Relaxed structures: amorphous SiO2/HfO2 with an oxide layer of 75% Lu and 25% Y

Each slab has the added oxide between SiO2 below and HfO2 above. Learned potentials melted, quenched and relaxed it. DFT then relaxed only its middle, for up to 12 steps.

A slab (Hf24Lu6O108Si24Y2), relaxed in r2SCAN:
164
Lattice="10.5 0 0 0 10.5 0 0 0 29" pbc="T T F"
O 2.17 0.05 5.345
O 9.89 1.242 5.305
O 4.675 0.869 5.371
O 7.197 1.579 5.548
O 4.207 8.718 5.707
O 5.341 3.475 5.826
Si 0.76 0.581 5.998
Si 3.661 10.243 5.975
Si 5.706 1.906 6.09
O 4.379 6.017 6.085
O 2.787 3.875 6.187
Si 8.631 1.666 6.298
Si 4.265 4.461 6.54
Si 4.683 7.5 6.697
O 0.191 9.733 6.705
O 1.183 1.843 6.923
O 8.65 3.185 6.887
O 0.354 4.46 6.856
O 6.298 7.531 6.959
Si 1.56 3.396 7.134
O 8.454 5.859 7.262
O 8.646 0.603 7.54
Si 9.352 4.511 7.491
O 3.704 10.429 7.6
O 5.608 1.663 7.707
Si 7.62 7.162 7.846
O 8.622 8.437 7.843
Si 9.533 9.768 7.847
O 3.813 7.754 8.053
O 4.452 4.374 8.164
Si 4.726 0.668 8.631
O 2.054 3.38 8.68
O 9.582 4.357 9.087
Si 3.585 3.434 9.208
O 10.244 9.941 9.289
O 3.89 1.843 9.371
O 7.181 6.765 9.354
O 5.697 0.004 9.749
Si 3.591 7.793 9.658
O 2.229 6.972 10.027
O 3.394 9.284 10.195
O 4.829 7.08 10.43
Si 9.899 4.944 10.55
Si 6.214 6.27 10.573
O 10.202 6.561 10.555
O 3.495 3.873 10.745
O 5.996 4.696 10.724
Si 0.223 10.178 10.792
O 1.397 0.753 11.058
Si 1.09 7.173 11.163
O 0.665 4.268 11.251
Si 5.58 0.26 11.358
O 0.904 8.822 11.417
O 8.632 4.641 11.518
O 9.439 0.058 11.699
O 6.967 0.967 11.849
Lu 1.924 2.72 11.763
O 4.391 1.272 11.864
O 6.964 6.662 12.034
Lu 2.95 9.948 12.12
Lu 5.069 3.51 12.164
O 5.315 9.402 12.213
O 1.477 6.673 12.623
Si 8.248 0.432 12.682
Si 7.794 5.381 12.692
O 3.158 4.042 13.298
O 0.526 2.876 13.393
O 6.777 4.284 13.399
O 8.625 1.664 13.677
Lu 0.675 5.101 13.724
O 7.882 9.72 13.697
O 2.234 0.565 13.778
O 8.894 5.905 13.772
Hf 6.045 8.756 14.062
Si 9.979 2.268 14.401
O 5.302 6.992 14.502
O 4.598 2.674 14.825
O 4.748 9.963 14.803
Si 3.419 3.856 14.905
Si 1.625 0.259 15.209
O 0.056 0.916 15.187
O 9.329 3.401 15.317
Y 7.177 3.271 15.403
O 1.957 3.841 15.589
O 0.427 5.93 15.619
O 4.188 5.04 15.716
O 1.569 9.234 15.692
Si 5.338 6.144 15.855
Lu 8.882 6.518 15.874
O 7.045 8.519 15.893
Hf 4.638 1.012 16.03
O 6.779 1.185 16.02
Y 8.65 10.083 15.993
O 6.803 5.388 16.132
O 2.492 1.065 16.387
O 9.652 8.305 16.603
Hf 0.876 4.801 17.25
O 5.226 6.863 17.316
Hf 0.984 8.572 17.524
O 4.843 2.492 17.551
O 9.323 5.339 17.62
O 0.051 0.036 17.729
O 10.433 2.989 17.748
O 5.081 10.246 17.666
O 7.502 3.386 17.85
Hf 6.33 8.498 17.943
O 7.828 9.975 18.132
Hf 1.395 1.676 18.167
O 0.995 6.651 18.162
Lu 6.674 1.419 18.28
O 2.354 3.628 18.309
Hf 6.798 5.22 18.405
O 7.692 7.133 18.531
O 2.467 9.31 18.619
Hf 4.036 3.1 19.298
Hf 9.607 6.514 19.338
Hf 9.184 3.344 19.363
Hf 9.398 10.405 19.424
O 2.867 1.379 19.459
Hf 4.004 10.152 19.451
O 5.317 4.689 19.594
O 10.256 8.496 19.612
O 8.242 1.56 19.659
O 0.153 4.821 19.85
O 5.457 8.678 19.753
O 5.321 1.414 19.897
O 0.228 1.454 19.859
O 8.083 4.987 19.88
O 4.201 3.181 21.497
O 9.452 3.175 21.493
O 4.194 6.69 21.501
O 9.445 6.685 21.494
O 4.192 10.188 21.498
O 9.442 10.185 21.492
O 1.479 3.182 21.686
O 6.728 3.183 21.685
O 1.472 6.684 21.693
O 6.72 6.685 21.695
O 1.47 10.186 21.692
O 6.72 10.184 21.694
Hf 0.357 1.434 21.978
Hf 5.607 1.435 21.981
Hf 0.363 4.93 21.977
Hf 5.612 4.932 21.982
Hf 0.357 8.435 21.979
Hf 5.605 8.436 21.986
Hf 2.944 3.182 23.08
Hf 8.196 3.18 23.077
Hf 2.943 6.685 23.083
Hf 8.195 6.683 23.079
Hf 2.94 10.186 23.082
Hf 8.193 10.183 23.079
O 9.49 4.929 23.445
O 9.486 8.435 23.449
O 1.793 1.438 23.507
O 4.235 1.435 23.455
O 7.045 1.436 23.506
O 9.486 1.429 23.451
O 1.799 4.932 23.506
O 4.239 4.934 23.451
O 7.051 4.931 23.506
O 1.793 8.435 23.506
O 4.234 8.44 23.459
O 7.046 8.434 23.509

A slab (Hf24Lu6O108Si24Y2), relaxed in r2SCAN:
164
Lattice="10.5 0 0 0 10.5 0 0 0 29" pbc="T T F"
O 2.688 8.373 5.189
O 5.634 8.903 5.229
O 8.114 7.74 5.286
O 8.917 5.226 5.521
O 0.233 7.231 5.511
O 9.83 2.774 5.734
O 7.098 3.295 5.938
O 2.514 5.866 5.859
Si 9.237 6.753 5.949
Si 4.132 8.754 5.891
O 1.936 1.716 6.009
Si 1.753 7.309 6.036
Si 7.04 8.724 6.033
O 4.581 2.198 6.199
Si 8.638 3.799 6.235
O 4.945 4.82 6.18
O 7.721 10.191 6.252
O 3.812 10.216 6.499
O 10.269 0.332 6.605
Si 0.407 1.832 6.561
Si 5.612 3.394 6.603
Si 3.354 1.25 6.71
Si 3.883 5.871 6.754
O 4.424 7.41 6.779
Si 8.854 0.055 7.365
O 9.16 6.843 7.572
O 6.888 8.104 7.555
O 1.863 7.658 7.656
O 8.757 3.938 7.861
O 0.353 2.418 8.099
O 8.46 1.379 8.215
O 5.71 3.415 8.207
O 3.043 1.366 8.279
O 3.432 5.638 8.309
Si 8.254 7.881 8.426
O 9.001 9.326 8.409
Si 9.342 2.672 8.693
Si 2.546 6.866 8.934
O 3.382 8.028 9.67
Si 5.606 3.022 9.804
Si 3.004 1.555 9.884
O 1.456 6.164 9.889
O 8.081 7.449 9.976
O 6.545 1.721 10.055
O 4.083 2.712 10.201
O 9.348 2.921 10.218
O 3.562 0.13 10.392
O 7.899 9.913 10.643
O 1.72 2.017 10.817
Si 3.027 9.16 10.772
O 1.403 9.321 10.96
O 5.966 4.068 11.078
Si 7.236 0.769 11.168
Si 8.193 8.44 11.268
Si 1.016 5.757 11.398
O 9.958 5.496 11.573
O 1.906 4.452 11.887
Lu 9.012 3.727 11.997
O 9.634 8.514 11.991
O 3.663 8.692 12.138
O 6.148 0.273 12.249
O 8.191 1.621 12.183
Si 1.571 2.887 12.208
Si 0.719 8.543 12.191
O 1.359 7.07 12.3
O 7.185 7.98 12.454
Si 5.776 4.375 12.7
O 0.18 2.907 13.095
Lu 5.384 8.999 13.104
O 2.616 2.164 13.249
O 5.508 5.853 13.181
O 7.267 4.002 13.336
O 4.945 3.184 13.613
O 1.012 9.308 13.649
Y 6.926 1.764 13.872
O 4.886 0.731 14.155
Si 3.877 2.049 14.192
Y 7.362 6.472 14.266
Si 1.913 8.557 14.832
O 9.143 5.286 14.891
O 1.453 7.037 14.918
O 3.489 8.889 14.854
O 6.142 8.955 15.212
O 8.463 1.577 15.382
Lu 10.087 3.298 15.428
O 9.039 8.197 15.379
Lu 9.963 10.363 15.575
O 3.514 1.728 15.754
Hf 10.287 6.599 15.9
Hf 4.647 10.197 15.887
O 0.729 1.597 16.086
O 1.302 9.27 16.191
O 6.654 6.351 16.339
O 0.829 4.754 16.405
Lu 7.366 8.483 17.017
O 6.063 0.143 17.259
O 8.881 10.2 17.439
Hf 2.225 1.692 17.49
O 6.233 3.38 17.492
O 8.876 3.568 17.453
O 3.406 3.562 17.616
O 8.794 6.695 17.577
O 3.496 10.233 17.57
Lu 7.549 1.673 17.702
Hf 7.348 5.089 17.722
O 0.81 7.048 17.675
O 3.262 6.912 17.778
Hf 2.049 5.113 18.007
Hf 2.012 8.714 18.145
O 1.121 0.189 18.432
O 1.114 3.001 18.5
O 5.813 8.486 18.687
Hf 4.796 3.381 19.06
O 5.872 5.345 19.061
Hf 9.908 3.55 19.238
Hf 4.634 6.947 19.217
Hf 9.913 6.928 19.242
Hf 9.859 10.223 19.247
Hf 4.893 10.467 19.156
O 6.032 1.62 19.383
O 0.599 5.247 19.438
O 3.49 1.602 19.454
O 8.943 1.639 19.528
O 8.537 5.134 19.631
O 0.625 8.579 19.585
O 3.401 5.1 19.696
O 8.604 8.612 19.659
O 3.417 8.72 19.704
O 4.548 3.399 21.315
O 9.8 3.391 21.317
O 4.555 6.891 21.315
O 9.803 6.894 21.314
O 4.553 10.389 21.318
O 9.802 10.391 21.317
O 2.023 3.392 21.512
O 7.274 3.393 21.511
O 2.03 6.894 21.506
O 7.278 6.894 21.514
O 2.027 10.393 21.512
O 7.277 10.391 21.509
Hf 3.139 1.643 21.801
Hf 8.391 1.643 21.801
Hf 3.142 5.143 21.799
Hf 8.39 5.143 21.8
Hf 3.146 8.644 21.801
Hf 8.395 8.643 21.802
Hf 0.554 3.391 22.901
Hf 5.803 3.393 22.898
Hf 0.56 6.892 22.896
Hf 5.808 6.892 22.901
Hf 0.558 10.39 22.9
Hf 5.811 10.391 22.899
O 1.703 1.641 23.328
O 4.514 1.648 23.27
O 6.953 1.641 23.324
O 9.762 1.643 23.274
O 1.704 5.143 23.322
O 4.511 5.146 23.275
O 6.952 5.141 23.325
O 9.763 5.146 23.271
O 1.71 8.641 23.324
O 4.519 8.642 23.275
O 6.96 8.644 23.326
O 9.769 8.644 23.274

A slab (Hf24Lu6O108Si24Y2), relaxed in r2SCAN:
164
Lattice="10.5 0 0 0 10.5 0 0 0 29" pbc="T T F"
O 8.064 9.692 5.143
O 6.904 7.275 5.384
O 8.141 2.042 5.584
O 1.143 9.414 5.648
O 1.685 6.778 5.654
O 9.667 7.594 5.658
O 4.306 6.373 5.78
Si 8.178 8.204 5.848
O 1.596 1.596 5.962
O 2.412 4.269 6.022
Si 8.206 0.493 6.138
Si 0.683 7.931 6.182
O 10.346 3.455 6.337
Si 2.838 5.842 6.308
Si 5.647 7.048 6.436
Si 0.858 0.258 6.53
Si 1.409 3.101 6.595
O 9.749 0.4 6.652
Si 8.802 3.103 6.661
O 8.108 4.556 6.836
O 6.993 0.261 7.232
O 5.395 8.51 7.166
O 7.948 8.412 7.469
O 6.148 6.028 7.584
O 0.767 7.976 7.812
O 2.857 6.079 7.901
Si 6.639 9.309 7.901
O 8.52 2.298 8.057
O 1.36 10.481 8.053
O 1.627 2.932 8.182
Si 7.375 5.182 8.153
Si 0.899 9.18 8.903
O 6.852 3.969 9.087
O 8.255 6.141 9.096
O 3.633 1.687 9.151
Si 7.475 2.482 9.307
Si 2.574 2.866 9.451
Si 3.159 5.813 9.489
O 6.605 9.274 9.497
O 6.157 1.591 9.586
O 3.405 4.23 9.613
O 9.957 9.348 9.585
O 2.054 8.886 9.974
O 4.465 6.456 10.241
Si 4.709 1.309 10.267
O 1.878 6.326 10.334
O 8.337 2.14 10.701
Si 8.207 6.291 10.717
O 4.575 10.255 10.653
O 1.908 2.566 10.903
Si 5.95 9.486 10.964
Si 1.862 7.756 11.14
O 8.388 7.866 11.12
Si 9.653 8.858 11.094
O 9.25 5.29 11.346
O 6.75 5.837 11.358
Si 5.313 6.599 11.639
O 4.396 2.095 11.692
O 0.378 8.062 11.732
O 6.86 0.094 11.807
Si 8.294 0.902 11.841
O 5.727 8.163 11.806
O 9.413 10.268 11.855
Si 2.85 2.515 12.248
O 2.932 7.822 12.282
Lu 8.471 3.92 12.659
O 3.037 3.922 13.024
O 4.779 6.027 13.076
O 8.287 1.74 13.193
O 2.2 1.523 13.338
O 6.587 3.649 13.739
O 10.408 3.947 13.667
O 4.954 10.136 13.928
Y 6.106 1.454 13.955
O 0.738 6.53 14.075
Lu 2.775 6.943 14.147
Hf 4.767 4.367 14.389
Si 10.249 5.379 14.492
O 8.601 5.523 14.497
O 4.188 2.449 14.923
Lu 1.784 3.478 14.906
Lu 2.874 0.569 15.114
O 3.286 8.72 15.234
Si 4.841 9.272 15.271
O 3.201 5.159 15.36
O 5.94 8.223 15.772
O 6.843 1.741 15.936
O 0.214 4.77 15.945
Lu 7.705 6.947 15.945
O 1.273 1.654 15.979
Y 7.96 3.581 16.001
O 6.04 4.904 16.044
O 9.425 8.121 16.115
O 4.725 10.438 16.457
O 8.695 5.729 17.441
O 9.54 3.015 17.642
Hf 0.052 8.611 17.568
O 1.696 10.084 17.616
Hf 5.867 1.389 17.764
O 1.581 3.433 17.83
O 7.098 10.262 17.85
O 9.698 10.447 17.773
Hf 0.52 1.472 17.869
O 6.981 3.273 17.941
O 1.066 6.749 17.873
O 6.463 6.751 17.939
Hf 0.082 4.911 18.001
Hf 5.599 4.818 18.066
Lu 5.607 8.754 18.087
O 4.482 2.948 18.224
O 3.71 8.205 18.783
O 3.845 5.3 18.946
O 4.593 0.217 18.954
O 9.246 8.248 19.063
Hf 2.856 3.42 19.305
Hf 8.002 6.596 19.332
Hf 2.81 10.044 19.308
Hf 2.458 6.785 19.357
Hf 8.342 10.229 19.367
Hf 8.357 3.064 19.459
O 1.863 1.483 19.576
O 9.542 1.467 19.708
O 9.328 4.909 19.661
O 6.914 1.476 19.76
O 1.471 4.957 19.838
O 6.678 4.968 19.831
O 1.434 8.513 19.885
O 6.848 8.477 19.874
O 2.697 3.216 21.476
O 7.953 3.213 21.484
O 2.701 6.712 21.475
O 7.952 6.706 21.48
O 2.697 10.209 21.475
O 7.947 10.216 21.482
O 0.173 3.216 21.68
O 5.423 3.212 21.669
O 0.174 6.716 21.672
O 5.425 6.712 21.677
O 0.167 10.213 21.667
O 5.421 10.215 21.677
Hf 1.283 1.462 21.956
Hf 6.537 1.464 21.967
Hf 1.288 4.966 21.961
Hf 6.539 4.962 21.963
Hf 1.287 8.466 21.957
Hf 6.535 8.464 21.963
Hf 3.949 3.212 23.059
Hf 9.201 3.213 23.07
Hf 3.949 6.711 23.063
Hf 9.203 6.713 23.065
Hf 3.946 10.212 23.062
Hf 9.201 10.212 23.064
O 2.65 1.462 23.428
O 7.903 1.467 23.443
O 2.652 4.968 23.438
O 7.904 4.962 23.442
O 2.654 8.464 23.432
O 7.906 8.462 23.434
O 5.092 1.467 23.488
O 10.345 1.458 23.483
O 5.094 4.958 23.483
O 10.347 4.968 23.488
O 5.095 8.462 23.488
O 10.348 8.465 23.485

A slab (Hf24Lu6O108Si24Y2), relaxed in r2SCAN:
164
Lattice="10.5 0 0 0 10.5 0 0 0 29" pbc="T T F"
O 3.106 8.949 5.212
O 0.48 10.253 5.241
O 5.95 8.423 5.363
O 4.925 0.256 5.692
O 8.492 9.428 5.8
O 8.967 1.576 5.941
Si 4.584 9.181 5.89
Si 1.683 9.349 5.935
O 7.892 6.78 6.038
Si 9.61 0.079 6.119
Si 7.364 8.308 6.207
O 0.907 7.991 6.328
O 6.48 2.259 6.456
O 8.209 4.13 6.631
O 10.202 5.732 6.751
Si 5.309 1.259 6.897
Si 8.014 2.541 6.863
Si 8.597 5.654 6.982
O 2.145 10.183 7.247
O 3.987 2.076 7.265
Si 0.682 6.831 7.407
O 4.511 8.769 7.484
O 10.131 0.107 7.677
O 2.105 6.207 7.778
O 7.072 8.589 7.791
Si 1.116 0.447 8.24
O 5.833 0.377 8.159
O 1.533 2.036 8.225
O 8.243 2.182 8.435
Si 5.747 9.278 8.429
Si 3.064 2.583 8.463
O 3.358 4.165 8.531
O 8.265 6.064 8.532
O 0.012 7.313 8.811
Si 2.675 5.5 9.098
Si 9.136 6.913 9.632
O 1.261 10.243 9.632
O 3.7 1.989 9.841
O 3.839 6.438 9.826
O 5.234 9.066 9.948
Si 7.952 1.967 9.979
O 6.387 2.291 10.126
O 8.613 8.299 10.3
O 8.45 0.492 10.458
O 2.01 5.178 10.601
Si 4.97 2.046 10.844
O 8.764 3.136 10.75
O 9.31 5.851 10.913
Si 8.903 9.629 11.239
Si 1.377 10.462 11.224
Si 3.32 6.069 11.344
Si 4.486 9.643 11.297
O 5.075 0.617 11.549
O 2.85 9.729 11.508
O 1.273 1.49 11.608
Si 8.652 4.456 11.667
O 0.002 9.582 11.684
O 4.834 3.197 11.946
O 7.099 4.745 12.05
O 2.477 7.117 12.205
O 4.58 5.645 12.298
O 5.064 8.801 12.535
O 8.095 9.557 12.643
Si 5.616 4.409 12.689
Y 0.539 6.081 12.791
O 9.714 4.264 12.853
Lu 0.813 2.555 13.352
O 1.966 4.487 13.46
Lu 3.584 8.041 13.898
O 0.412 0.568 13.993
Lu 6.374 9.85 13.995
O 5.682 1.213 14.247
O 0.002 7.512 14.2
O 5.743 4.066 14.253
O 2.67 1.946 14.357
Y 9.645 9.457 14.353
O 2.317 9.224 14.947
Si 2.288 4.952 14.991
O 2.787 6.493 14.958
Hf 4.446 2.279 15.236
O 8.214 2.541 15.266
O 5.358 8.144 15.257
Hf 1.741 0.548 15.574
O 7.772 9.822 15.634
O 0.84 5.128 15.686
O 7.295 6.306 15.733
O 3.471 4.17 15.757
O 0.37 2.259 15.873
Lu 7.091 4.204 16.023
Lu 1.147 7.495 16.09
O 3.793 0.66 16.26
Si 6.15 7.224 16.347
O 0.15 9.654 16.333
Si 9.359 2.379 16.359
O 5.433 3.18 17.096
O 5.28 6.162 17.347
O 9.064 3.672 17.369
O 9.066 1.172 17.537
O 10.066 6.819 17.497
O 6.54 8.233 17.635
Hf 7.533 10.123 17.58
O 2.354 6.117 17.726
O 1.899 0.779 17.817
O 2.171 3.511 17.821
Hf 3.85 4.567 17.845
Lu 0.443 4.792 17.822
O 2.146 8.787 17.802
O 5.726 0.433 17.938
Hf 3.762 10.172 18.05
Hf 0.356 9.904 18.343
O 8.912 9.133 18.613
Hf 5.74 2.111 19.232
O 4.192 8.489 19.212
Hf 2.027 2.223 19.319
O 7.265 3.341 19.349
Hf 5.65 7.101 19.258
Hf 2.288 7.34 19.296
Hf 9.395 7.271 19.289
Hf 8.978 2.344 19.363
O 4.054 3.244 19.399
O 0.263 3.274 19.459
O 3.791 0.751 19.708
O 7.517 0.784 19.71
O 4.035 5.917 19.7
O 7.52 6.405 19.677
O 0.587 8.48 19.715
O 0.353 0.803 19.801
O 0.512 5.978 19.779
O 2.208 1.932 21.407
O 5.709 1.932 21.411
O 9.209 1.933 21.41
O 2.21 7.184 21.416
O 5.709 7.18 21.413
O 9.213 7.184 21.413
O 2.213 4.657 21.605
O 5.711 4.653 21.607
O 9.212 4.657 21.61
O 2.212 9.905 21.608
O 5.712 9.903 21.605
O 9.211 9.905 21.607
Hf 0.461 0.52 21.892
Hf 3.963 0.518 21.89
Hf 7.463 0.52 21.894
Hf 0.462 5.772 21.898
Hf 3.962 5.77 21.896
Hf 7.462 5.769 21.895
Hf 2.212 3.182 22.993
Hf 5.711 3.181 22.997
Hf 9.211 3.181 22.996
Hf 2.211 8.434 23.001
Hf 5.711 8.432 22.997
Hf 9.211 8.433 22.998
O 0.461 1.887 23.363
O 3.961 1.886 23.361
O 7.462 1.886 23.368
O 0.464 4.327 23.42
O 3.961 4.328 23.421
O 7.46 4.327 23.422
O 0.46 7.138 23.372
O 3.963 7.137 23.369
O 7.462 7.137 23.366
O 0.461 9.58 23.42
O 3.962 9.579 23.421
O 7.46 9.578 23.421

A slab (Hf24Lu6O108Si24Y2), relaxed in r2SCAN:
164
Lattice="10.5 0 0 0 10.5 0 0 0 29" pbc="T T F"
O 5.563 3.87 5.232
O 8.309 4.967 5.247
O 2.836 3.386 5.467
O 0.028 6.51 5.506
O 0.514 9.245 5.622
O 0.252 3.848 5.73
O 1.137 1.319 5.924
Si 7.028 4.199 5.934
Si 9.777 5.136 5.968
O 6.629 0.207 6.127
O 9.182 0.542 6.146
O 7.637 2.713 6.143
Si 4.324 3.213 6.109
O 4.456 1.588 6.237
Si 1.472 2.885 6.203
Si 0.607 7.782 6.336
O 4.326 9.26 6.286
Si 0.201 0.11 6.457
Si 7.81 1.194 6.642
Si 5.103 0.162 6.679
O 2.194 7.564 6.654
O 6.644 5.121 7.229
Si 3.623 8.075 7.225
O 4.559 6.758 7.438
O 4.365 4.037 7.531
O 9.522 5.233 7.555
O 10.154 7.907 7.659
O 1.792 2.909 7.795
Si 5.218 5.362 7.997
O 0.399 10.289 8.079
O 7.838 1.337 8.244
O 5.194 0.178 8.286
O 3.38 8.829 8.65
Si 10.381 8.952 8.892
Si 9.262 5.013 9.168
O 3.655 1.897 9.331
Si 2.438 2.93 9.262
O 8.767 3.457 9.337
Si 5.041 1.157 9.568
Si 7.81 2.21 9.575
O 5.247 5.49 9.588
O 6.184 2.321 9.802
O 2.922 4.37 9.813
O 1.007 8.238 9.819
O 0.137 5.404 9.874
O 9.172 9.332 9.86
O 8.054 5.744 10.024
Si 2.626 8.344 9.991
O 1.429 2.436 10.426
O 3.05 6.83 10.395
Si 3.903 5.435 10.498
O 8.472 1.31 10.743
O 5.008 0.282 10.928
Si 8.644 10.248 11.095
O 2.728 9.312 11.268
O 7.239 9.586 11.493
Si 7.717 5.463 11.642
Y 0.629 6.222 11.73
Si 1.697 2.819 11.978
O 4.305 5.13 12.009
O 7.134 3.977 12.083
Si 5.906 10.21 12.144
O 6.783 6.631 12.203
O 1.288 4.327 12.388
O 9.213 5.456 12.353
O 9.628 10.267 12.353
O 3.115 2.403 12.714
Si 2.389 8.857 12.809
O 0.633 1.956 12.859
O 6.332 1.059 13.037
Lu 5.235 3.442 13.004
O 0.757 8.469 13.005
O 3.065 7.452 13.08
O 5.226 9.16 13.134
Lu 5.119 6.838 13.39
Y 9.612 3.554 13.56
Si 10.137 9.499 13.67
O 2.706 10.119 13.764
O 8.858 8.74 14.307
Hf 1.95 1.559 14.45
Si 6.857 1.223 14.611
O 5.324 4.99 14.569
O 0.204 5.352 14.698
O 8.406 1.539 14.848
O 0.325 10.413 14.825
O 5.917 2.488 14.988
O 8.127 4.469 14.967
Lu 4.341 9.691 15.185
O 2.879 3.347 15.275
O 0.418 2.503 15.431
O 6.393 10.403 15.435
O 5.732 7.758 15.461
Hf 1.945 5.053 15.711
O 2.891 6.766 15.665
Hf 7.603 8.596 15.783
O 3.325 0.959 15.903
Hf 6.401 4.202 16.057
Hf 9.356 5.404 16.221
Lu 9.888 0.997 16.448
O 8.53 7.094 16.62
Hf 4.376 6.953 16.973
Hf 3.491 2.553 17.18
O 0.543 4.938 17.196
O 4.176 8.955 17.21
O 8.412 9.796 17.214
O 5.903 5.677 17.332
O 8.24 4.128 17.445
O 3.198 4.863 17.507
O 5.304 3.245 17.581
O 0.803 10.381 18.041
O 1.679 2.75 18.172
O 3.771 1.143 18.682
O 8.76 1.529 18.733
O 1.41 6.752 18.728
Hf 1.492 4.761 19.015
O 4.409 6.839 18.996
Hf 1.203 8.612 19.006
Hf 4.903 4.926 19.119
Lu 4.697 9.791 19.062
Hf 8.4 3.415 19.222
Hf 8.443 10.106 19.189
Lu 1.856 1.147 19.482
O 6.703 9.425 19.692
O 10.203 3.988 19.803
O 9.943 8.949 19.842
O 2.815 9.343 19.842
O 3.209 4.03 19.878
O 6.612 3.999 19.852
O 1.355 0.048 21.455
O 4.86 0.046 21.454
O 8.359 0.05 21.455
O 1.364 5.298 21.468
O 4.863 5.297 21.468
O 8.366 5.303 21.474
O 1.359 2.772 21.66
O 4.862 2.771 21.657
O 8.362 2.775 21.663
O 1.364 8.019 21.652
O 4.862 8.017 21.653
O 8.363 8.021 21.66
Hf 3.112 3.886 21.948
Hf 3.113 9.135 21.934
Hf 6.611 9.134 21.939
Hf 10.114 9.137 21.936
Hf 6.612 3.889 21.953
Hf 10.112 3.889 21.956
Hf 1.359 1.296 23.043
Hf 4.86 1.296 23.041
Hf 8.359 1.297 23.044
Hf 1.365 6.552 23.05
Hf 4.863 6.55 23.051
Hf 8.365 6.553 23.057
O 3.11 0.004 23.406
O 6.609 0.002 23.411
O 10.107 0.002 23.412
O 3.115 5.255 23.423
O 6.613 5.255 23.428
O 10.12 5.256 23.431
O 3.11 2.444 23.472
O 6.609 2.444 23.476
O 10.11 2.443 23.477
O 3.113 7.7 23.471
O 6.611 7.698 23.472
O 10.117 7.699 23.47

A slab (Hf24Lu6O108Si24Y2), relaxed in r2SCAN:
164
Lattice="10.5 0 0 0 10.5 0 0 0 29" pbc="T T F"
O 8.124 0.929 5.154
O 7.974 6.078 5.298
O 0.269 1.223 5.426
O 9.106 3.44 5.355
O 7.489 8.835 5.371
O 5.513 0.102 5.467
Si 9.298 1.867 5.792
Si 7.098 10.354 5.816
O 2.879 0.58 5.966
O 4.642 2.486 6.059
Si 8.251 4.642 6.077
O 5.643 7.14 6.091
Si 7.268 7.373 6.052
O 1.047 9.253 6.231
Si 1.318 0.357 6.347
O 6.774 4.021 6.277
O 4.247 4.987 6.314
Si 4.408 0.924 6.351
O 2.831 7.26 6.41
Si 5.257 3.793 6.745
Si 4.265 6.544 6.734
Si 1.547 7.996 7.137
O 7.22 0.104 7.428
O 9.171 1.807 7.412
O 0.276 7.023 7.42
O 9.016 5.047 7.466
O 8.074 7.434 7.485
O 4.71 0.629 7.941
O 1.049 0.831 7.884
Si 9.333 6.546 8.04
O 5.75 8.758 8.244
O 5.366 3.629 8.358
O 4.401 6.579 8.356
O 2.059 8.61 8.545
Si 6.03 10.327 8.482
Si 10.263 1.562 8.565
O 2.837 3.448 8.918
Si 4.992 7.753 9.296
O 0.281 2.863 9.357
Si 4.333 3.697 9.557
O 9.34 6.565 9.64
O 9.692 0.503 9.677
O 6.186 0.305 10.026
Si 1.611 3.529 10.003
Si 2.344 8.731 10.099
O 3.968 8.681 10.189
O 1.244 5.057 10.34
O 4.242 5.005 10.432
O 5.979 7.158 10.414
O 1.491 10.029 10.647
O 4.933 2.617 10.705
O 1.839 7.495 10.932
Si 10.302 10.172 10.931
O 9.592 8.732 11.019
Si 5.413 1.141 11.233
Si 9.345 7.137 11.153
O 2.157 2.855 11.386
Si 1.432 6.083 11.586
O 4.041 0.422 11.753
Si 6.375 6.779 11.914
O 7.977 6.813 11.914
O 10.416 6.391 12.113
O 10.36 0.449 12.317
Lu 3.921 4.259 12.333
Lu 1.934 1.009 12.459
O 6.334 1.126 12.57
O 5.917 5.383 12.66
O 2.439 5.635 12.723
O 5.908 7.765 13.133
Lu 4.679 9.515 13.263
O 2.511 9.514 13.399
O 3.915 3.014 14.057
O 0.935 1.923 14.228
Hf 6.494 5.947 14.625
Y 6.623 1.659 14.707
Si 2.026 8.868 14.823
O 5.016 0.183 14.926
O 8.368 5.839 14.909
O 0.809 7.854 14.859
O 6.243 3.954 14.985
O 1.139 4.569 15.203
O 7.949 10.066 15.275
Si 1.24 3 15.359
O 3.459 8.333 15.422
Y 10.035 0.534 15.567
Lu 10.286 6.182 15.578
Hf 4.371 3.85 15.737
O 1.661 10.206 15.728
O 4.707 5.86 15.811
O 6.383 7.833 15.97
O 8.391 2.103 16.092
O 2.636 2.65 16.227
Lu 3.565 0.555 16.322
Si 7.594 8.866 16.279
O 8.975 7.974 16.548
O 0.279 2.478 16.624
O 5.245 2.189 16.691
Hf 4.47 7.573 16.984
Hf 8.983 3.056 17.734
O 10.255 4.806 17.743
O 7.392 9.438 17.85
O 4.126 9.538 17.765
O 10.302 10.271 17.804
O 7.252 4.304 17.97
O 3.935 4.012 18.076
O 3.068 6.711 18.078
Lu 1.735 3.188 18.19
Hf 9.456 8.488 18.41
Hf 5.779 2.898 18.48
O 0.517 7.39 18.704
O 2.374 1.236 18.766
O 7.599 1.844 18.776
O 5.539 6.6 18.798
O 10.411 2.329 19.135
Hf 3.819 5.536 19.404
Hf 7.043 0.068 19.525
Hf 0.459 0.494 19.516
O 5.221 1.279 19.464
Hf 7.166 5.609 19.548
Hf 10.47 5.692 19.53
O 8.619 6.948 19.467
Hf 3.722 10.341 19.546
O 1.861 4.667 19.881
O 8.993 9.822 20.018
O 5.521 4.284 20.076
O 8.88 4.429 20.075
O 5.481 9.388 20.122
O 1.911 9.596 20.1
O 0.18 0.316 21.694
O 3.68 0.323 21.691
O 7.18 0.323 21.693
O 0.184 5.566 21.698
O 3.681 5.575 21.695
O 7.18 5.576 21.698
O 0.183 3.04 21.888
O 3.681 3.048 21.891
O 7.184 3.05 21.886
O 0.181 8.29 21.879
O 3.682 8.297 21.893
O 7.18 8.297 21.891
Hf 1.931 4.162 22.181
Hf 5.433 4.166 22.176
Hf 8.935 4.164 22.18
Hf 1.93 9.41 22.172
Hf 5.431 9.414 22.178
Hf 8.932 9.413 22.174
Hf 0.181 1.573 23.279
Hf 3.68 1.575 23.277
Hf 7.181 1.579 23.275
Hf 0.181 6.828 23.277
Hf 3.68 6.825 23.282
Hf 7.181 6.829 23.282
O 1.93 0.281 23.644
O 5.428 0.285 23.648
O 8.93 0.283 23.646
O 1.929 2.722 23.709
O 5.434 2.726 23.701
O 8.931 2.725 23.706
O 1.934 5.533 23.652
O 5.429 5.535 23.65
O 8.931 5.535 23.651
O 1.926 7.975 23.703
O 5.431 7.977 23.71
O 8.935 7.977 23.702
